Relaxed point defects in TiGeTe6 (C2/m)

Each is one defect in a periodic cell, named by the atoms that it adds and removes. Nearby atoms may have rearranged, and its site needn't be the most stable one. Unless it was free, the lattice is the bulk crystal's, which may come from another functional.

One interstitial Ni atom (Ge10NiTe60Ti10, charge +2), loosely relaxed in r2SCAN+rVV10:
81
Lattice="-7.1444 9.7897 0.0392 -7.1444 -9.7897 0.0392 -4.4565 0 17.0584" pbc="T T T"
Te -4.917 -0.044 0.323
Te -4.998 3.917 0.296
Te -5.001 -3.939 0.356
Te -12.08 -1.906 0.363
Te -12.149 1.971 0.401
Te -6.381 1.901 1.889
Te -6.378 5.909 1.894
Te -6.417 -5.884 2.005
Te -6.393 -1.99 1.959
Te -13.552 0.011 1.997
Te -10.609 -5.865 3.021
Te -10.548 -1.954 3.102
Te -3.402 -0.012 3.064
Te -10.555 1.964 3.117
Te -10.56 5.865 3.117
Te -7.169 3.918 4.181
Te -7.071 -7.838 4.345
Te -7.07 -3.899 4.342
Te -7.037 0.029 4.346
Ti -12.112 -3.902 4.403
Ti -4.94 -1.957 4.437
Ti -4.964 1.956 4.352
Te -7.034 7.81 4.357
Ti -12.085 0.002 4.472
Ti -12.085 3.917 4.487
Te -10.457 -5.865 5.893
Te -10.527 -1.961 5.948
Te -3.386 0.015 5.915
Te -10.501 1.962 5.943
Te -10.493 5.879 5.944
Ni -5.782 3.915 6.17
Ge -5.778 -1.977 6.969
Ge -12.934 0.022 7.001
Ge -5.634 1.798 7.031
Ge -12.929 3.92 7.003
Ge -12.803 -3.756 7.076
Te -7.418 -3.913 7.94
Te -7.391 0.014 7.94
Te -14.548 -1.954 7.99
Te -14.567 1.964 7.974
Te -7.478 3.921 8.031
Te -4.175 -1.974 9.18
Te -11.325 0.004 9.205
Te -11.324 3.909 9.205
Te -11.284 -3.906 9.296
Te -4.138 1.937 9.266
Ge -5.804 -3.931 10.153
Ge -12.94 -1.937 10.223
Ge -5.796 -0.026 10.185
Ge -12.953 1.963 10.186
Ge -5.819 3.912 10.151
Te -8.251 -5.884 11.198
Te -8.241 -1.965 11.199
Te -15.389 -0.009 11.238
Te -8.252 1.948 11.208
Te -8.251 5.871 11.209
Ti -6.678 -3.92 12.652
Ti -13.824 -1.956 12.707
Ti -6.683 -0.011 12.669
Ti -13.82 1.95 12.69
Ti -6.681 3.913 12.651
Te -11.696 -7.851 12.788
Te -11.694 -3.913 12.785
Te -11.687 -0.006 12.779
Te -11.688 3.909 12.768
Te -11.681 7.823 12.789
Te -8.198 -5.876 14.015
Te -8.2 -1.968 14.028
Te -8.205 1.959 14.018
Te -8.206 5.874 14.018
Te -15.34 0.005 14.073
Te -12.355 -5.865 15.141
Te -12.339 -1.955 15.141
Te -5.207 0.017 15.102
Te -12.343 1.975 15.123
Te -12.34 5.881 15.116
Te -6.583 -1.975 16.743
Te -13.708 -3.918 16.798
Te -13.723 0.009 16.779
Te -6.57 1.957 16.762
Te -13.714 3.914 16.797

One interstitial Ni atom (Ge10NiTe60Ti10, charge +4), loosely relaxed in r2SCAN+rVV10:
81
Lattice="-7.1444 9.7897 0.0392 -7.1444 -9.7897 0.0392 -4.4565 0 17.0584" pbc="T T T"
Te -5.031 0.006 0.348
Te -4.954 -3.879 0.365
Te -12.142 -1.981 0.389
Te -12.077 1.914 0.41
Te -4.923 3.901 0.363
Te -6.442 -5.879 1.88
Te -6.448 -1.89 1.945
Te -13.599 -0.084 1.97
Te -6.358 1.981 2.023
Te -6.345 5.836 2.02
Te -10.603 1.97 3.036
Te -10.607 5.863 3.029
Te -10.478 -5.868 3.136
Te -3.349 -0.033 3.11
Te -10.492 -1.934 3.157
Te -6.998 0.009 4.347
Te -6.996 7.822 4.345
Te -7.059 -7.744 4.399
Te -7.061 -4.005 4.404
Ti -12.102 3.917 4.369
Te -6.941 3.914 4.425
Ti -11.979 -3.9 4.51
Ti -4.946 -1.977 4.457
Ti -12.094 0.02 4.493
Ti -4.832 1.943 4.462
Te -3.318 -0.058 5.907
Te -10.25 -5.873 5.962
Te -10.466 -1.898 5.957
Te -10.54 1.965 5.971
Te -10.539 5.866 5.968
Ni -7.352 -5.876 6.248
Ge -12.873 -3.908 7.037
Ge -5.826 -1.972 6.968
Ge -12.975 0.017 7.009
Ge -5.722 1.958 6.989
Ge -12.326 3.917 7.039
Te -7.507 -3.886 7.937
Te -7.41 0.042 7.906
Te -7.379 3.918 7.921
Te -14.563 -1.987 7.953
Te -14.656 1.94 7.977
Te -4.238 -1.979 9.179
Te -11.384 0.01 9.215
Te -4.162 1.942 9.217
Te -11.303 -3.907 9.262
Te -11.274 3.907 9.468
Ge -5.899 -3.914 10.157
Ge -12.982 -1.959 10.194
Ge -5.837 -0.004 10.151
Ge -13.046 1.95 10.192
Ge -5.789 3.914 10.16
Te -8.349 -5.878 11.232
Te -8.321 -1.944 11.179
Te -15.467 -0.016 11.23
Te -8.277 1.958 11.172
Te -8.279 5.863 11.173
Ti -6.748 -0.015 12.638
Ti -6.766 -3.918 12.653
Ti -13.898 -1.947 12.682
Te -11.77 0 12.749
Ti -13.909 1.956 12.695
Te -11.785 3.918 12.745
Ti -6.72 3.912 12.656
Te -11.772 7.823 12.748
Te -11.764 -7.85 12.807
Te -11.77 -3.902 12.817
Te -8.311 1.961 13.949
Te -8.321 5.865 13.949
Te -8.274 -1.954 14.006
Te -8.247 -5.875 14.058
Te -15.416 -0.002 14.056
Te -12.411 -1.994 15.111
Te -5.26 0.036 15.064
Te -12.386 1.933 15.13
Te -12.386 5.905 15.134
Te -12.456 -5.877 15.214
Te -6.658 -1.976 16.741
Te -13.797 0.032 16.79
Te -6.605 1.926 16.815
Te -13.705 3.918 16.8
Te -13.765 -3.889 16.855

One interstitial Ni atom (Ge10NiTe60Ti10), loosely relaxed in r2SCAN+rVV10:
81
Lattice="-7.1444 9.7897 0.0392 -7.1444 -9.7897 0.0392 -4.4565 0 17.0584" pbc="T T T"
Te -4.999 -0.033 0.326
Te -5.058 3.905 0.322
Te -5.032 -3.924 0.363
Te -12.134 -1.935 0.357
Te -12.172 1.959 0.403
Te -6.421 -5.883 2.016
Te -6.409 -1.965 1.997
Te -13.548 -0.015 2.028
Te -6.403 1.926 1.999
Te -6.393 5.887 1.988
Te -10.605 -5.885 3.039
Te -3.411 -0.035 3.012
Te -10.553 -1.945 3.058
Te -10.58 1.957 3.092
Te -10.58 5.861 3.091
Te -7.241 3.915 4.191
Te -7.08 -7.84 4.351
Ti -12.069 -3.884 4.425
Te -7.081 -3.914 4.358
Ti -4.929 -1.968 4.434
Te -7.064 0.007 4.373
Ti -4.917 1.905 4.385
Te -7.062 7.824 4.365
Ti -12.072 -0.005 4.47
Ti -12.085 3.909 4.478
Te -10.466 -5.88 5.909
Te -10.489 -1.951 5.91
Te -3.344 -0.018 5.869
Te -10.511 1.956 5.936
Te -10.509 5.865 5.934
Ni -5.81 3.908 6.152
Ge -12.834 -3.747 7.015
Ge -5.808 -1.98 6.957
Ge -12.951 0.01 6.991
Ge -5.684 1.773 6.975
Ge -12.942 3.908 6.988
Te -7.422 -3.926 7.936
Te -14.568 -1.953 7.999
Te -7.426 -0.007 7.964
Te -14.57 1.958 7.971
Te -7.474 3.914 8.019
Te -11.293 -3.893 9.249
Te -4.183 -1.963 9.164
Te -11.33 0.009 9.198
Te -4.151 1.941 9.213
Te -11.33 3.916 9.195
Ge -5.803 -3.917 10.145
Ge -5.799 3.921 10.136
Ge -12.932 -1.943 10.21
Ge -5.788 -0.005 10.174
Ge -12.951 1.966 10.182
Te -8.246 -5.87 11.212
Te -8.233 -1.947 11.212
Te -8.234 1.96 11.212
Te -8.231 5.88 11.211
Te -15.379 -0.005 11.251
Ti -6.665 -3.908 12.656
Ti -13.809 -1.944 12.709
Ti -6.664 0.001 12.672
Ti -13.811 1.962 12.695
Ti -6.658 3.923 12.659
Te -11.666 -7.836 12.802
Te -11.668 -3.909 12.795
Te -11.663 0.002 12.77
Te -11.67 3.917 12.754
Te -11.664 7.833 12.776
Te -8.167 -5.865 14.044
Te -8.182 1.964 14.031
Te -8.184 5.884 14.029
Te -8.158 -1.958 14.059
Te -15.309 0.014 14.096
Te -12.347 -5.86 15.142
Te -12.338 -1.961 15.132
Te -5.193 0.024 15.096
Te -12.325 1.959 15.108
Te -12.32 5.884 15.109
Te -6.554 -1.975 16.744
Te -13.701 -3.905 16.803
Te -13.703 0.022 16.785
Te -6.551 1.959 16.764
Te -13.681 3.916 16.786

One interstitial Ni atom (Ge10NiTe60Ti10, charge +1, atomic moments summing to 0.8 μB), loosely relaxed in r2SCAN+rVV10:
81
Lattice="-7.1444 9.7897 0.0392 -7.1444 -9.7897 0.0392 -4.4565 0 17.0584" pbc="T T T"
Te -5.014 -3.937 0.347
Te -12.108 -1.916 0.347
Te -4.946 -0.044 0.311
Te -5.029 3.916 0.282
Te -12.154 1.977 0.387
Te -6.364 1.915 1.932
Te -6.369 5.903 1.929
Te -6.398 -5.883 2.014
Te -6.371 -1.981 1.988
Te -13.515 0.013 2.025
Te -10.615 -5.876 3.013
Te -3.417 -0.025 3.041
Te -10.564 -1.94 3.079
Te -10.579 1.953 3.107
Te -10.579 5.87 3.104
Te -7.202 3.916 4.166
Te -7.069 -7.837 4.355
Ti -12.09 -3.9 4.412
Te -7.068 -3.904 4.355
Ti -4.931 -1.962 4.45
Te -7.04 0.024 4.361
Ti -4.939 1.939 4.37
Te -7.041 7.814 4.359
Ti -12.077 -0.001 4.49
Ti -12.08 3.913 4.489
Te -10.436 -5.871 5.879
Te -10.508 -1.959 5.933
Te -3.361 0.002 5.899
Te -10.503 1.962 5.947
Te -10.496 5.87 5.942
Ni -5.794 3.911 6.172
Ge -5.79 -1.981 6.973
Ge -12.943 0.017 7.009
Ge -5.648 1.781 7.015
Ge -12.937 3.915 6.999
Ge -12.81 -3.745 7.054
Te -7.429 -3.921 7.933
Te -7.407 0.007 7.946
Te -14.562 -1.959 7.992
Te -14.579 1.965 7.969
Te -7.477 3.92 8.024
Te -4.173 -1.969 9.179
Te -11.32 0.007 9.209
Te -11.326 3.914 9.203
Te -11.284 -3.898 9.285
Te -4.136 1.935 9.254
Ge -5.809 -3.924 10.142
Ge -5.81 3.916 10.141
Ge -12.939 -1.939 10.215
Ge -5.794 -0.018 10.178
Ge -12.955 1.964 10.177
Te -8.253 -5.878 11.2
Te -8.243 -1.955 11.202
Te -15.389 -0.01 11.243
Te -8.248 1.955 11.21
Te -8.248 5.873 11.212
Ti -6.677 -3.915 12.644
Ti -13.823 -1.954 12.705
Ti -6.68 -0.004 12.666
Ti -13.819 1.957 12.682
Ti -6.674 3.918 12.651
Te -11.689 -7.847 12.797
Te -11.686 -3.913 12.791
Te -11.685 -0.005 12.771
Te -11.685 3.912 12.754
Te -11.683 7.827 12.779
Te -8.175 -5.873 14.03
Te -8.173 -1.967 14.042
Te -8.189 1.962 14.028
Te -8.191 5.873 14.031
Te -15.316 0.012 14.085
Te -12.378 -5.865 15.143
Te -12.354 -1.959 15.134
Te -5.22 0.016 15.098
Te -12.353 1.963 15.109
Te -12.35 5.882 15.105
Te -13.708 -3.908 16.815
Te -6.576 -1.982 16.755
Te -13.72 0.016 16.791
Te -6.567 1.954 16.776
Te -13.7 3.914 16.798

One interstitial Al atom (AlGe10Te60Ti10, charge +3), loosely relaxed in r2SCAN+rVV10:
81
Lattice="-7.1444 9.7897 0.0392 -7.1444 -9.7897 0.0392 -4.4565 0 17.0584" pbc="T T T"
Te -4.965 -3.918 0.303
Te -4.923 0.062 0.319
Te -12.11 1.9 0.337
Te -5.015 3.92 0.336
Te -12.142 -1.968 0.372
Te -6.303 -5.939 1.94
Te -6.292 -1.9 1.94
Te -13.501 -0.037 2.049
Te -6.367 1.98 2.009
Te -6.382 5.867 2.003
Al -8.544 -3.912 2.302
Te -10.525 -5.856 3.031
Te -10.529 -1.983 3.032
Te -3.368 -0.011 3.101
Te -10.527 1.945 3.126
Te -10.557 5.868 3.145
Te -7.042 -7.851 4.378
Te -7.042 0.017 4.39
Te -7.019 3.907 4.353
Te -7.02 7.841 4.358
Ti -12.048 -3.923 4.482
Te -7.067 -3.92 4.542
Ti -4.93 -1.943 4.465
Ti -12.056 0.024 4.503
Ti -4.907 1.916 4.459
Ti -12.074 3.888 4.5
Te -10.467 -5.881 5.899
Te -10.472 -1.961 5.907
Te -3.352 -0.019 5.923
Te -10.491 1.968 5.947
Te -10.522 5.871 5.957
Ge -12.923 -3.921 6.996
Ge -5.783 -1.942 6.996
Ge -12.941 0.005 7.012
Ge -5.792 1.945 6.973
Ge -12.926 3.893 7.031
Te -7.418 0.007 7.945
Te -7.415 3.922 7.912
Te -7.399 -3.92 7.977
Te -14.561 -1.969 7.953
Te -14.571 1.954 7.978
Te -11.301 -3.919 9.202
Te -4.16 -1.941 9.178
Te -11.308 -0.01 9.207
Te -4.169 1.971 9.179
Te -11.3 3.901 9.212
Ge -5.795 3.922 10.124
Ge -5.757 -3.914 10.16
Ge -12.932 -1.958 10.159
Ge -5.797 0.011 10.156
Ge -12.939 1.955 10.183
Te -8.276 5.878 11.133
Te -8.236 -5.866 11.178
Te -8.24 -1.958 11.186
Te -15.392 0.008 11.204
Te -8.26 1.955 11.18
Ti -6.671 -3.909 12.64
Ti -6.717 3.919 12.615
Ti -13.855 -1.949 12.653
Ti -6.693 0.004 12.658
Ti -13.833 1.974 12.685
Te -11.7 -7.801 12.801
Te -11.716 -3.924 12.773
Te -11.704 -0.026 12.801
Te -11.685 3.896 12.772
Te -11.687 7.857 12.777
Te -8.345 5.885 13.87
Te -8.208 -5.848 13.995
Te -8.213 -1.967 13.999
Te -15.365 0.022 14.021
Te -8.222 1.958 13.996
Te -12.362 -5.938 15.051
Te -12.372 -1.85 15.068
Te -5.24 -0.035 15.103
Te -12.394 2.015 15.137
Te -12.364 5.889 15.11
Te -13.732 -3.908 16.818
Te -6.561 -1.981 16.766
Te -13.774 0.049 16.803
Te -6.615 1.917 16.766
Te -13.714 3.952 16.799

One interstitial Al atom (AlGe10Te60Ti10, charge +1), loosely relaxed in r2SCAN+rVV10:
81
Lattice="-7.1444 9.7897 0.0392 -7.1444 -9.7897 0.0392 -4.4565 0 17.0584" pbc="T T T"
Te -4.966 -3.878 0.336
Te -12.107 -1.997 0.434
Te -4.988 0.034 0.391
Te -12.112 1.918 0.374
Al -3.231 3.911 0.708
Te -6.284 -5.885 2.012
Te -6.31 -1.947 2.05
Te -13.441 -0.032 2.08
Te -6.374 1.925 2.107
Te -6.36 5.891 2.102
Te -3.351 0.014 3.113
Te -10.485 -1.985 3.165
Te -10.489 1.938 3.158
Te -10.496 5.884 3.154
Te -10.218 -5.885 3.309
Te -6.995 -7.83 4.354
Te -6.996 -3.913 4.354
Te -6.985 0.036 4.386
Te -7.009 3.919 4.412
Te -6.979 7.802 4.377
Ti -11.949 -4.004 4.545
Ti -4.863 -1.941 4.475
Ti -12.007 -0.023 4.514
Ti -4.809 2.03 4.503
Ti -12.012 3.912 4.497
Te -3.311 0.036 5.942
Te -10.459 -1.992 5.989
Te -10.471 1.946 5.975
Te -10.469 5.888 5.971
Te -10.738 -5.872 6.387
Ge -5.823 -1.929 6.948
Ge -12.945 -3.96 7.023
Ge -12.971 -0.03 6.986
Ge -5.795 1.999 6.985
Ge -12.939 3.917 6.971
Te -7.434 -3.916 7.884
Te -14.581 1.963 7.92
Te -14.63 -1.922 7.998
Te -7.475 -0.034 7.962
Te -7.454 3.914 7.961
Te -11.378 -3.897 9.232
Te -4.202 -1.953 9.163
Te -11.354 -0.002 9.203
Te -4.223 1.943 9.197
Te -11.351 3.915 9.205
Ge -5.845 -3.918 10.092
Ge -5.851 0.005 10.122
Ge -12.997 1.972 10.129
Ge -13.008 -1.954 10.157
Ge -5.836 3.92 10.155
Te -8.271 -5.865 11.091
Te -8.304 -1.945 11.181
Te -15.452 -0.004 11.219
Te -8.295 1.971 11.284
Te -8.296 5.867 11.28
Ti -6.751 -3.911 12.597
Ti -6.719 -0.016 12.616
Ti -13.903 1.967 12.631
Te -11.679 -7.824 12.718
Te -11.684 -3.923 12.715
Ti -13.868 -1.93 12.656
Te -11.689 0.023 12.715
Ti -6.673 3.923 12.67
Te -11.693 7.811 12.708
Te -11.744 3.916 12.753
Te -8.293 -5.866 13.904
Te -8.218 -1.956 14.002
Te -15.367 0.013 14.042
Te -8.089 1.939 14.115
Te -8.093 5.906 14.113
Te -12.233 -1.717 14.916
Te -5.086 -0.227 14.876
Te -12.216 -5.867 15.033
Te -12.488 2.026 15.077
Te -12.494 5.826 15.095
Te -6.553 -1.929 16.726
Te -13.89 3.917 16.731
Te -13.686 -0.015 16.763
Te -6.328 1.901 16.817
Te -13.494 -3.859 16.855
Te -10.164 3.908 17.07

One interstitial Al atom (AlGe10Te60Ti10, charge -1), relaxed in r2SCAN+rVV10:
81
Lattice="-7.1444 9.7897 0.0392 -7.1444 -9.7897 0.0392 -4.4565 0 17.0584" pbc="T T T"
Te -5.17 -3.896 0.336
Te -4.541 0.131 0.278
Te -11.71 1.879 0.309
Te -5.087 3.94 0.33
Te -12.124 -2.032 0.358
Te -13.42 0.041 1.885
Te -6.361 1.923 1.943
Te -6.543 -5.928 1.959
Te -6.533 -1.886 1.961
Te -6.481 5.895 1.997
Al -8.294 -3.893 2.385
Te -10.615 -5.854 3.045
Te -10.567 -2.026 3.053
Te -3.491 -0.075 3.072
Te -10.625 2.036 3.116
Te -10.783 5.874 3.075
Te -7.109 3.877 4.298
Te -7.093 7.867 4.277
Te -7.135 -7.849 4.381
Te -7.159 0.008 4.425
Ti -12.12 0.054 4.434
Ti -4.982 1.888 4.423
Ti -12.154 -3.931 4.451
Ti -5.108 -1.994 4.485
Ti -12.25 3.951 4.519
Te -7.259 -3.922 4.861
Te -10.572 -5.891 5.897
Te -10.572 -1.958 5.902
Te -10.598 5.871 5.928
Te -3.509 -0.034 5.972
Te -10.645 1.979 5.994
Ge -13.018 -3.931 6.94
Ge -5.851 1.931 6.944
Ge -12.997 0.009 6.965
Ge -5.799 -1.974 7.053
Ge -12.945 3.921 7.09
Te -14.635 -1.977 7.901
Te -7.494 3.924 7.872
Te -7.427 -0.007 7.994
Te -14.582 1.951 8.017
Te -7.394 -3.925 8.134
Te -11.379 -3.914 9.141
Te -4.21 1.981 9.13
Te -4.14 -1.96 9.233
Te -11.368 -0.025 9.17
Te -11.286 3.905 9.272
Ge -13.009 -1.98 10.121
Ge -5.847 3.942 10.087
Ge -5.719 -3.918 10.245
Ge -5.774 0.015 10.179
Ge -12.941 1.94 10.209
Te -8.197 -5.861 11.24
Te -8.169 -1.959 11.211
Te -15.349 0.013 11.197
Te -8.18 1.94 11.167
Te -8.269 5.869 11.217
Te -11.66 -3.904 12.494
Ti -6.592 3.94 12.624
Te -11.617 -7.791 12.746
Ti -6.618 -3.909 12.711
Ti -13.757 -1.972 12.664
Ti -6.627 0.034 12.688
Ti -13.801 1.94 12.72
Te -11.643 -0.031 12.768
Te -11.641 3.857 12.846
Te -11.622 7.862 12.844
Te -8.15 -1.939 14.033
Te -8.13 2.014 14.03
Te -8.125 5.876 13.996
Te -8.138 -5.861 14.065
Te -15.293 -0.04 14.07
Te -12.144 -5.975 15.048
Te -12.206 -1.876 15.081
Te -12.286 5.924 15.147
Te -5.231 0.012 15.162
Te -12.368 1.974 15.168
Te -6.705 2.048 16.709
Te -13.588 -3.941 16.819
Te -6.623 -1.957 16.772
Te -13.903 -0.067 16.753
Te -13.679 3.949 16.822

One interstitial Al atom (AlGe10Te60Ti10, atomic moments summing to 0.6 μB), loosely relaxed in r2SCAN+rVV10:
81
Lattice="-7.1444 9.7897 0.0392 -7.1444 -9.7897 0.0392 -4.4565 0 17.0584" pbc="T T T"
Te -4.957 -3.884 0.352
Te -12.103 -1.998 0.442
Te -5.003 0.032 0.397
Te -12.099 1.921 0.387
Al -3.261 3.902 0.708
Te -6.31 -5.887 2.014
Te -6.336 -1.954 2.039
Te -13.464 -0.024 2.069
Te -6.4 1.917 2.12
Te -6.378 5.893 2.109
Te -3.373 0.012 3.103
Te -10.509 1.94 3.144
Te -10.517 5.88 3.134
Te -10.505 -1.986 3.16
Te -10.251 -5.893 3.306
Te -7.01 -7.833 4.368
Te -7.014 -3.918 4.37
Te -7.001 0.034 4.401
Te -7.024 3.918 4.414
Te -6.993 7.795 4.385
Ti -4.88 -1.948 4.467
Ti -12.024 -0.02 4.506
Ti -4.822 2.026 4.51
Ti -12.023 3.912 4.494
Ti -11.96 -4.004 4.551
Te -3.321 0.03 5.937
Te -10.475 -1.989 5.992
Te -10.48 1.944 5.969
Te -10.478 5.886 5.963
Te -10.752 -5.872 6.395
Ge -5.821 -1.935 6.947
Ge -12.944 -3.962 7.032
Ge -12.969 -0.026 6.985
Ge -5.795 1.998 6.994
Ge -12.937 3.916 6.972
Te -7.435 -3.916 7.876
Te -14.583 1.962 7.907
Te -14.627 -1.923 7.994
Te -7.473 -0.036 7.957
Te -7.451 3.912 7.98
Te -11.367 -3.878 9.235
Te -4.202 -1.956 9.158
Te -11.354 0.004 9.197
Te -4.217 1.93 9.201
Te -11.36 3.917 9.208
Ge -5.851 -3.91 10.096
Ge -5.851 0.002 10.128
Ge -13.001 1.963 10.131
Ge -13.008 -1.948 10.163
Ge -5.815 3.924 10.162
Te -8.264 -5.861 11.094
Te -8.309 -1.941 11.192
Te -15.454 -0.003 11.228
Te -8.268 1.987 11.277
Te -8.268 5.864 11.274
Ti -6.743 -3.907 12.596
Ti -6.699 -0.012 12.618
Ti -13.895 1.966 12.624
Te -11.662 -7.838 12.711
Te -11.658 -3.9 12.705
Ti -13.839 -1.923 12.66
Te -11.699 0.054 12.676
Te -11.726 3.921 12.746
Ti -6.641 3.929 12.676
Te -11.699 7.804 12.69
Te -8.27 -5.864 13.934
Te -8.194 -1.95 14.014
Te -15.338 0.009 14.053
Te -8.072 1.955 14.112
Te -8.075 5.902 14.113
Te -12.197 -1.772 14.938
Te -5.06 -0.188 14.892
Te -12.446 2.005 15.035
Te -12.19 -5.859 15.052
Te -12.462 5.832 15.065
Te -6.521 -1.928 16.719
Te -13.642 -0.02 16.747
Te -13.891 3.914 16.716
Te -6.354 1.905 16.814
Te -13.55 -3.855 16.859
Te -10.196 3.894 17.08

One interstitial Al atom (AlGe10Te60Ti10, charge +2, atomic moments summing to 0.6 μB), relaxed in r2SCAN+rVV10:
81
Lattice="-7.1444 9.7897 0.0392 -7.1444 -9.7897 0.0392 -4.4565 0 17.0584" pbc="T T T"
Te -5.049 -3.912 0.295
Te -4.751 0.094 0.305
Te -11.912 1.863 0.339
Te -5.018 3.946 0.343
Te -12.149 -1.997 0.384
Te -6.374 -5.92 1.91
Te -6.377 -1.911 1.913
Te -13.477 -0.006 1.999
Te -6.33 1.949 1.961
Te -6.423 5.866 2.02
Al -8.409 -3.917 2.291
Te -10.531 -2.003 3.05
Te -10.528 -5.843 3.051
Te -3.402 -0.041 3.115
Te -10.549 1.985 3.149
Te -10.629 5.87 3.129
Te -7.045 3.893 4.337
Te -7.047 7.853 4.335
Te -7.072 -7.852 4.371
Te -7.076 0.013 4.38
Ti -4.929 1.91 4.446
Ti -12.078 -3.924 4.478
Ti -5.007 -1.969 4.463
Ti -12.072 0.033 4.483
Ti -12.148 3.915 4.5
Te -7.154 -3.923 4.681
Te -10.495 -5.885 5.904
Te -10.498 -1.957 5.908
Te -3.412 -0.033 5.944
Te -10.551 5.873 5.942
Te -10.553 1.983 5.978
Ge -12.971 -3.923 6.98
Ge -5.806 -1.953 7.012
Ge -12.961 0.007 6.994
Ge -5.818 1.941 6.961
Ge -12.948 3.907 7.051
Te -14.589 -1.967 7.947
Te -7.451 3.917 7.911
Te -7.406 -3.917 8.041
Te -7.432 0.009 7.961
Te -14.575 1.947 7.996
Te -11.337 -3.92 9.187
Te -4.169 -1.946 9.195
Te -11.335 -0.014 9.2
Te -4.192 1.973 9.17
Te -11.309 3.903 9.234
Ge -5.826 3.917 10.117
Ge -5.753 -3.916 10.201
Ge -12.963 -1.955 10.153
Ge -5.802 0.012 10.166
Ge -12.945 1.952 10.199
Te -8.284 5.878 11.148
Te -8.231 -5.865 11.211
Te -8.232 -1.963 11.216
Te -15.387 0.014 11.204
Te -8.254 1.948 11.18
Ti -6.707 3.92 12.618
Te -11.721 -3.918 12.744
Ti -6.659 -3.911 12.68
Ti -13.847 -1.949 12.654
Ti -6.686 0.013 12.677
Ti -13.827 1.96 12.711
Te -11.686 -7.788 12.798
Te -11.687 -0.038 12.797
Te -11.673 3.883 12.813
Te -11.672 7.869 12.817
Te -8.302 5.885 13.898
Te -8.202 -5.858 14.024
Te -8.199 -1.96 14.028
Te -15.368 0.008 14.03
Te -8.215 1.969 14.008
Te -12.341 -5.929 15.057
Te -12.344 -1.876 15.058
Te -5.247 -0.022 15.131
Te -12.332 5.885 15.129
Te -12.4 2.002 15.173
Te -13.745 -3.911 16.803
Te -6.541 -1.983 16.781
Te -13.888 0.052 16.806
Te -6.726 1.921 16.775
Te -13.7 3.956 16.815
